Relaxed structures from a DFT study of interstitial O near the interface of amorphous Al2O3 on amorphous InGaZn4O7

They can include metastable forms and reference structures, such as a clean host or a free molecule. Learned potentials proposed many of the starting structures, and made any amorphous part.

A periodic cell (Al104Ga22In22O311Zn88, charge -2), relaxed in HSE06:
547
Lattice="11 11 0 -11 11 0 0 0 25.5228" pbc="T T T"
Zn 0.722 1.421 0.097
O 5.531 14.837 0.15
Zn 3.594 15.316 0.07
Zn 3.408 4.423 0.156
O -2.438 7.787 0.163
Zn 0.536 12.366 0.158
Zn 2.414 17.827 0.153
O -2.451 18.711 0.244
Zn 5.054 8.697 0.323
Ga -4.477 11.651 0.304
Al -0.441 15.612 0.282
Al -0.358 4.642 0.35
Zn 2.185 7.029 0.412
Zn -0.503 7.948 0.43
Zn -5.921 8.89 0.377
O -3.916 9.846 0.504
Ga 6.647 11.49 0.481
O -5.558 15.459 0.484
Zn -0.471 18.824 0.461
O 7 9.724 0.551
In -3.445 5.899 0.666
O -7.876 8.762 0.726
O 3.174 8.878 0.781
In -3.659 16.718 0.825
O -5.012 7.297 1.388
O 5.908 7.289 1.386
Zn -2.407 13.188 1.433
Zn 8.658 13.307 1.358
O 2.996 16.584 1.442
O 2.886 5.668 1.509
O -7.08 12.793 1.52
O 3.958 12.865 1.648
O -0.502 1.567 1.749
O -0.542 12.553 1.855
O -3.205 3.983 2.039
In -3.286 8.552 2.048
O -4.208 12.327 2.038
O -0.184 4.514 2.139
O 0.826 7.654 2.119
In 7.706 8.437 2.105
O 6.894 12.355 2.086
O -3.244 14.847 2.119
O -0.249 15.531 2.105
In -5.363 14.136 2.204
In 5.758 14.195 2.241
O 0.757 18.588 2.159
Zn -6.535 6.563 2.327
Zn 4.441 6.508 2.369
Zn -8.691 8.843 2.518
Zn 1.307 16.716 2.479
Zn 1.286 5.751 2.633
O -2.389 6.645 2.573
Zn 2.368 8.919 2.622
O -2.714 17.497 2.649
Zn 10.663 10.884 2.673
Zn -0.295 10.911 2.802
O -9.343 10.675 2.931
Ga -7.937 11.956 2.891
O -1.495 9.396 2.957
Ga 3.056 11.995 3.016
O -1.486 20.337 2.953
Zn 0.336 2.788 3.133
O 1.681 10.705 3.065
Zn 0.316 13.844 3.113
O 4.867 4.884 3.329
O 4.904 15.904 3.265
Zn -0.571 7.724 3.54
In -2.061 4.846 3.61
O -7.244 7.92 3.593
O 3.782 7.924 3.636
O -4.077 9.578 3.647
O 6.95 9.603 3.635
In -2.097 15.778 3.632
Zn -0.479 18.754 3.643
O 2.192 2.432 3.727
O -6.649 11 3.791
O 4.39 11.053 3.839
Zn -4.721 11.607 3.767
Zn 6.311 11.65 3.837
O 2.179 13.489 3.756
O 5.582 13.559 4.328
Zn 5.291 8.933 4.428
Zn -5.778 8.974 4.405
O -5.556 13.512 4.359
O 1.928 16.488 4.404
O 1.943 5.46 4.475
In 3.452 3.844 4.599
Ga -2.387 10.018 4.596
Ga 8.644 10.021 4.582
In 3.436 14.919 4.557
O -0.794 3.394 4.677
O 10.277 11.191 4.711
O -0.78 14.401 4.701
Zn -5.233 5.739 4.801
O -0.738 11.156 4.809
Zn -5.221 16.71 4.825
O 0.913 8.394 4.875
O 0.939 19.449 4.929
O -1.047 6.315 5.026
Zn -9.917 10.416 4.971
O -1.07 17.331 4.988
Zn 2.6 7.311 5.084
Zn 1.037 10.346 5.127
Zn 2.598 18.319 5.06
O -3.419 5.027 5.265
O -3.365 11.442 5.325
O -3.419 15.979 5.327
O 7.681 11.431 5.359
O -4.662 7.378 5.567
O 6.367 7.364 5.562
In 0.37 4.826 5.743
Zn -6.772 11.527 5.656
Zn 4.236 11.463 5.723
In 0.379 15.861 5.715
O -2.086 8.638 5.784
O -2.057 19.657 5.795
Ga -2.884 6.869 5.894
Zn -1.596 12.551 5.928
Zn 9.416 12.56 5.902
Ga -2.852 17.858 5.883
O 4.629 15.652 6.043
O 4.623 4.639 6.084
O 5.082 9.738 6.188
O -5.981 9.76 6.178
O -8.627 11.211 6.177
O 2.382 11.216 6.224
In -4.587 14.213 6.169
In 6.44 14.233 6.158
In -0.261 7.952 6.593
In -0.242 19.013 6.641
O 1.765 3.562 6.687
O 1.773 14.598 6.677
O 3.246 18.704 6.839
O 3.237 7.726 6.86
Zn -4.419 10.818 6.871
Zn 6.621 10.81 6.897
Zn 1.49 1.641 7.029
O -5.67 12.463 7.008
O 5.359 12.463 7.004
Zn 1.493 12.678 7.016
O -2.839 13.44 7.145
O 8.186 13.476 7.134
Zn -5.693 8.135 7.2
Zn 5.31 8.116 7.209
O 0.544 6.162 7.425
Zn -8.217 9.592 7.403
O 0.543 17.184 7.401
Zn 2.746 9.584 7.465
O -0.325 1.438 7.6
O 0.743 9.41 7.586
O -0.313 12.469 7.613
O -2.283 6.911 7.726
O -2.274 17.912 7.726
O 0.801 20.363 7.715
Zn 4.668 16.146 7.929
Zn 4.669 5.12 7.962
Zn 2.303 6.793 8.249
O -4.762 15.041 8.195
O 6.237 15.059 8.165
Zn 2.298 17.822 8.247
O -4.259 9.676 8.426
Zn -1.306 2.853 8.544
Ga 1.956 3.823 8.53
O -5.401 6.771 8.529
O 5.595 6.76 8.538
O 6.758 9.677 8.454
Zn -1.318 13.863 8.543
Ga 1.961 14.844 8.522
Zn -6.781 12.18 8.572
Zn 4.23 12.194 8.568
Zn 0.035 10.832 8.657
Zn 0.045 21.829 8.676
Zn -3.699 5.639 8.816
Zn -4.021 13.366 8.797
Zn 6.987 13.389 8.786
Zn -3.698 16.628 8.809
O -7.174 10.299 8.918
O 3.83 10.311 8.929
O -8.462 13.107 8.901
O 2.551 13.129 8.898
Zn -0.756 16.731 8.942
Zn -0.758 5.726 8.959
O 3.101 5.113 9.113
In -2.704 8.533 9.101
In 8.307 8.519 9.115
O 3.116 16.125 9.099
O -2.223 4.475 9.344
O -2.217 15.476 9.345
O 0.382 4.001 9.429
O 0.392 15.028 9.426
O -1.509 10.122 9.7
O 9.487 10.121 9.71
O 2.4 7.711 9.892
O -5.329 12.412 9.932
O 5.683 12.423 9.923
O 2.427 18.684 9.916
Zn -5.308 10.255 10.087
Zn 5.694 10.252 10.093
O 8.553 13.046 10.081
O -2.451 13.05 10.082
O -0.518 7.099 10.295
O -9.837 10.973 10.295
O 1.171 10.967 10.271
O -0.525 18.104 10.286
O -3.459 7.116 10.405
Zn -5.479 7.289 10.39
Zn 5.529 7.279 10.401
O -3.459 18.105 10.411
In -8.16 9.61 10.677
In 2.847 9.613 10.694
Ga -2.437 11.377 10.822
Ga 8.551 11.372 10.823
In -8.851 12.691 10.993
In 2.15 12.695 10.978
Ga -2.574 3.685 11.107
Ga 1.116 7.25 11.087
Ga -2.585 14.684 11.11
Ga 1.108 18.251 11.082
Zn 3.477 5.105 11.228
O 4.765 8.847 11.248
O -6.233 8.856 11.242
Zn 3.476 16.117 11.21
Zn 0.403 4.403 11.391
Zn -0.222 9.96 11.401
O -3.833 10.405 11.374
O 7.155 10.409 11.392
Ga -5.602 13.472 11.4
Ga 5.407 13.476 11.394
O -4.399 14.892 11.379
O 6.611 14.894 11.366
Zn 0.398 15.408 11.386
Zn -0.232 20.954 11.402
O -7.302 14.181 11.489
O 3.709 14.19 11.498
Zn -2.01 6.968 11.715
Zn -2.011 17.955 11.719
O -7.509 11.31 11.814
O 3.49 11.32 11.819
O -1.404 4.934 11.853
O -6.049 6.151 11.944
O -1.411 15.932 11.857
O 4.951 6.142 11.952
O 1.204 8.811 12.048
O 1.195 19.809 12.045
O 1.719 5.754 12.076
O 1.713 16.761 12.074
O 0.721 2.655 12.159
O -1.205 11.432 12.164
O 9.776 11.414 12.177
O 0.731 13.663 12.152
O -1.589 8.661 12.653
O -1.595 19.645 12.657
Zn -4.523 5.31 12.779
Zn -4.533 16.295 12.804
O -2.522 2.647 12.908
O -2.541 13.633 12.902
Zn -6.264 7.864 12.977
Zn 4.735 7.853 12.984
Zn -3.255 9.595 13.026
Zn 7.746 9.582 13.033
Ga -0.808 1.957 13.113
O -5.378 12.638 13.143
O 5.638 12.637 13.138
Ga -0.809 12.978 13.119
Al -6.89 11.538 13.417
Al 4.123 11.537 13.421
O -2.99 6.25 13.613
O -3.003 17.238 13.635
Zn 0.026 8.575 13.698
Zn 0.025 19.582 13.699
Zn -1.325 5.292 13.805
Zn -1.33 16.296 13.811
O 3.022 7.532 13.905
O 3.017 18.552 13.893
Al 2.021 17.082 14.033
Al 2.027 6.065 14.06
O -4.651 8.346 14.101
O 6.337 8.321 14.119
Ga -3.883 13.412 14.13
Ga 7.126 13.425 14.125
Zn 1.571 13.705 14.141
Zn -6.686 14.237 14.122
Zn 4.322 14.257 14.078
Zn 1.553 2.716 14.163
O 2.746 15.442 14.23
O 2.748 4.43 14.266
O 0.25 6.68 14.258
O 4.231 9.994 14.346
O -7.836 12.664 14.268
O 3.191 12.671 14.278
O 6.199 15.074 14.335
O 0.235 17.681 14.252
O 0.178 1.267 14.44
O -0.41 3.776 14.413
O -6.768 10.003 14.351
O 0.201 12.254 14.413
O -0.45 14.745 14.393
O -4.817 15.059 14.364
O 7.224 10.619 14.63
O -3.782 10.658 14.616
O 1.244 9.633 14.832
O 1.241 20.646 14.83
Al -3.424 7.333 14.97
Al -8.143 8.94 14.959
Al 2.86 8.927 14.96
Al -3.437 18.318 14.995
Al -5.204 9.782 15.261
Al 5.79 9.759 15.271
Al 0.376 11.006 15.548
Al -10.624 11.012 15.565
O -1.955 7.846 15.84
O -3.204 12.892 15.786
O 7.799 12.879 15.78
O -1.98 18.85 15.872
O 1.84 5.995 16.021
O -1.278 10.433 15.959
O 9.728 10.435 15.98
Al -2.868 11.187 15.995
Al 8.128 11.171 16.003
O 4.36 16.703 15.992
O 1.85 17.023 15.99
Al -0.209 3.796 16.132
O 4.356 5.672 16.057
Al 0.219 6.715 16.079
Al -0.227 14.777 16.111
Al 2.984 15.445 16.133
Al -5.096 15.759 16.085
Al 5.907 15.788 16.05
Al 0.219 17.716 16.078
Al 2.974 4.42 16.19
O -4.179 6.388 16.222
O -6.412 14.221 16.196
O 4.616 14.246 16.157
O 1.512 14.264 16.242
O 1.513 3.248 16.297
O -4.168 17.356 16.253
O -0.878 5.438 16.607
O 3.18 8.431 16.604
O -7.823 8.455 16.609
O -5.666 11.173 16.579
O 5.357 11.162 16.559
O -0.886 16.428 16.584
O -4.626 8.914 16.694
O 6.322 8.872 16.716
O -3.588 4.168 16.956
Al -1.254 8.973 16.964
O 0.936 11.533 17.042
O -3.602 15.139 16.992
Al -1.259 19.975 16.987
O 0.346 8.198 17.078
O -10.048 11.528 17.059
Al 4.871 12.783 17.116
O 0.344 19.206 17.076
O -1.141 2.89 17.241
Al -6.159 12.776 17.177
O -1.133 13.862 17.234
Al 3.508 17.508 17.388
Al -2.44 5.37 17.542
Al 3.519 6.465 17.452
Al 1.649 12.993 17.502
Al 7.977 13.555 17.523
Al -2.454 16.364 17.534
Al 1.635 1.988 17.572
Al -3.03 13.53 17.555
O -3.255 11.021 17.736
O 7.746 10.957 17.737
Al 6.424 7.442 17.823
Al -4.564 7.467 17.782
Al 1.937 8.665 17.857
O 3.309 12.52 17.916
O 3.094 15.74 17.902
Al 1.929 19.695 17.872
O 3.075 4.706 17.982
Al 6.082 10.227 17.991
Al -4.908 10.252 17.99
O -7.706 12.527 18.018
O 6.198 13.337 18.208
O -4.833 13.338 18.267
O -5.972 6.579 18.414
O 5.032 6.541 18.472
O -3.21 6.601 18.56
O 2.435 7.202 18.641
O -3.225 17.565 18.589
O 2.4 18.196 18.603
O -1.504 9.435 18.659
O -1.484 20.425 18.691
O -8.788 10.067 18.915
O 2.232 10.056 18.855
O 1.131 13.936 18.886
O 1.086 2.927 18.956
Al -0.802 3.069 19.104
O -1.838 4.565 19.085
O -4.972 8.818 19.067
O 6.008 8.804 19.099
O -2.186 12.896 19.093
O 8.808 12.875 19.063
Al -0.763 14.065 19.089
O -1.811 15.555 19.063
Al -2.044 11.137 19.256
O 5.101 11.126 19.321
Al 8.948 11.121 19.25
Al 3.343 11.364 19.264
O -5.904 11.115 19.352
Al -7.666 11.354 19.363
Al 2.565 15.17 19.448
Al 2.519 4.18 19.556
Al 5.75 14.074 19.737
Al -5.281 14.057 19.802
O -4.521 4.67 20.02
Al -5.764 5.92 20.044
Al -0.968 8.497 20.04
O 3.956 14.07 20.044
O 1.132 5.314 20.069
Al -2.81 5.626 20.147
Al 5.211 5.902 20.11
O 0.759 8.432 20.138
O -4.543 15.648 20.104
O 1.206 16.25 20.064
Al -0.965 19.492 20.085
O -7.08 14.058 20.187
Al -2.767 16.578 20.154
O 0.761 19.418 20.212
Al 2.042 6.965 20.35
O -0.327 11.259 20.267
O 10.689 11.252 20.299
Al 2.085 17.925 20.32
O -1.613 6.974 20.436
Al 1.184 10.174 20.434
O -1.634 17.97 20.443
Al -5.909 8.6 20.549
Al -9.8 10.156 20.527
Al 5.073 8.622 20.59
O -3.241 10.794 20.553
O 7.762 10.814 20.563
O 3.633 16.54 20.596
O 3.586 5.545 20.657
O 2.453 11.447 20.799
O -0.514 3.05 20.939
O -7.627 8.27 20.909
Al -4.885 11.296 20.896
O -8.504 11.395 20.941
Al 6.109 11.352 20.873
O -0.404 14.024 20.898
O 3.353 8.304 20.986
O -5.065 7.127 21.15
O 5.884 7.132 21.211
O -5.152 12.997 21.218
O 5.873 13.059 21.161
Al 0.519 4.394 21.412
Al 0.699 15.281 21.413
O -1.464 9.177 21.603
O -1.527 20.139 21.648
Al -0.268 1.453 21.678
O -5.692 9.934 21.655
O 5.309 9.983 21.653
Al -0.295 12.453 21.68
Al -6.771 13.559 21.941
Al 4.139 13.669 21.85
O 2.116 3.81 22.038
O -2.617 5.557 22.002
O 2.386 14.674 22.034
O -2.487 16.459 21.991
O 1.851 6.655 22.141
O 1.929 17.595 22.101
Al -1.93 7.305 22.157
Al -2.574 10.47 22.222
Al 8.419 10.481 22.232
Al -1.918 18.23 22.179
O 0.961 10.092 22.363
O 0.889 21.107 22.45
Al 3.268 5.301 22.538
O -1.818 12.131 22.48
O 9.232 12.107 22.53
Al 3.383 16.313 22.5
Al 2.324 11.366 22.599
Al -7.964 8.009 22.686
Al 3.013 8.047 22.759
Al -8.722 11.327 22.813
O 3.946 12.153 22.794
O 4.79 15.072 22.796
O 1.007 1.698 22.931
O 1.023 12.653 22.926
O -6.415 15.003 22.924
O -0.236 4.838 22.965
O -3.309 7.925 22.99
O -4.156 11.22 23.037
O 6.838 11.318 22.985
O -7.098 12.16 23.018
O 0.224 15.685 23.027
O -6.708 6.805 23.102
Al 5.986 7.102 23.088
Al -4.95 7.179 23.073
O 7.691 7.71 23.12
O 4.225 6.78 23.184
O -0.53 7.503 23.243
O -0.509 18.44 23.225
Al -2.061 4.622 23.355
Al -0.357 9.307 23.361
O -7.706 9.707 23.377
Al -5.921 10.354 23.412
Al 5.065 10.563 23.368
O -3.642 14.277 23.429
O 7.59 14.379 23.392
Al -0.394 20.251 23.421
O 3.277 9.831 23.478
Al 7.898 12.659 23.531
Al -2.866 15.825 23.544
Al -3.124 12.627 23.581
Al 0.874 17.308 23.605
Al 0.832 6.378 23.663
Al 1.553 3.35 23.765
Al 1.54 14.402 23.776
O -1.982 9.929 23.857
O 8.937 9.877 23.887
O 5.794 8.812 24.049
Al 6.073 15.193 23.999
O -4.431 16.594 24.037
O 2.221 5.133 24.099
O -5.184 8.745 24.075
O 2.458 16.15 24.123
O 1.944 18.83 24.133
O -4.412 5.845 24.21
O 1.961 7.87 24.223
Al -5.206 14.811 24.272
Al -3.286 8.925 24.534
Al 7.708 8.802 24.579
O 2.926 13.741 24.747
Al -8.884 9.501 24.917
O -8.156 13.81 24.861
Al 2.12 9.581 24.982
O -8.811 11.326 25.004
O -5.445 13.163 24.951
O 0.29 3.225 25.084
O -1.957 4.807 25.132
O 0.31 9.53 25.073
O 5.037 11.388 25.074
O -2.076 15.832 25.142
O 0.297 20.444 25.117
O -6.128 10.86 25.186
Al -7.132 12.407 25.172
O 8.008 12.47 25.25
O 0.36 14.193 25.175
O -2.803 12.371 25.265
O 0.318 6.198 25.434
O 0.378 17.116 25.399
O 2.155 11.326 25.455
Al 3.597 12.358 25.501
